Relaxed surfaces of Pr7Ni3 (P63mc)

Miller indices refer to the conventional cell with roughly a = 10.0 Å, c = 6.4 Å. A slab's termination, or an adsorbate's site, needn't be the most stable one. Unless it was free, the lattice is the bulk crystal's, which may come from another functional.

A (10-10) slab (6 Ni and 14 Pr atoms), relaxed in RPBE:
20
Lattice="6.5225 0 0 0 10.1616 0 0 0 22.9783" pbc="T T F"
Pr 3.987 5.081 7.798
Pr 1.216 2.02 8.301
Pr 1.216 8.142 8.301
Ni 5.157 2.845 9.042
Ni 5.157 7.316 9.042
Pr 4.447 0 9.081
Ni 1.737 0 10.208
Pr 0.074 5.081 10.19
Pr 3.336 3.205 11.162
Pr 3.336 6.956 11.162
Pr 0.075 1.876 11.816
Pr 0.075 8.286 11.816
Pr 3.335 0 12.788
Ni 4.999 5.081 12.77
Ni 1.895 2.236 13.936
Pr 1.186 5.081 13.898
Ni 1.895 7.926 13.936
Pr 4.477 3.061 14.677
Pr 4.477 7.101 14.677
Pr 0.726 0 15.18

A (10-10) slab with S added as an adsorbate (6 Ni, 14 Pr and 1 S atoms), relaxed in RPBE with the first 10 atoms held:
21
Lattice="6.5225 0 0 0 10.1616 0 0 0 22.9783" pbc="T T F"
Pr 3.987 5.081 6.548
Pr 1.216 2.02 7.051
Pr 1.216 8.142 7.051
Pr 4.447 0 7.831
Ni 5.157 2.845 7.792
Ni 5.157 7.316 7.792
Pr 0.074 5.081 8.94
Ni 1.737 0 8.958
Pr 3.336 3.205 9.912
Pr 3.336 6.956 9.912
Pr 0.078 1.897 10.53
Pr 0.078 8.263 10.531
Pr 3.267 0 11.52
Ni 5.034 5.081 11.509
Ni 1.785 2.285 12.653
Ni 1.786 7.875 12.653
Pr 1.03 5.08 12.75
Pr 4.384 2.89 13.498
Pr 4.384 7.27 13.498
Pr 0.845 10.16 14.108
S 4.563 10.16 14.323

A (10-10) slab with S added as an adsorbate (6 Ni, 14 Pr and 1 S atoms), relaxed in RPBE with the first 10 atoms held:
21
Lattice="6.5225 0 0 0 10.1616 0 0 0 22.9783" pbc="T T F"
Pr 3.987 5.081 6.548
Pr 1.216 2.02 7.051
Pr 1.216 8.142 7.051
Pr 4.447 0 7.831
Ni 5.157 2.845 7.792
Ni 5.157 7.316 7.792
Pr 0.074 5.081 8.94
Ni 1.737 0 8.958
Pr 3.336 3.205 9.912
Pr 3.336 6.956 9.912
Pr 0.094 1.865 10.571
Pr 0.048 8.295 10.568
Pr 3.358 0.027 11.486
Ni 5.056 5.074 11.535
Ni 1.94 7.926 12.567
Ni 1.87 2.251 12.692
Pr 1.047 5.124 12.788
Pr 4.392 7.11 13.44
Pr 4.396 3.081 13.553
Pr 0.689 10.104 13.976
S 0.571 2.76 14.509
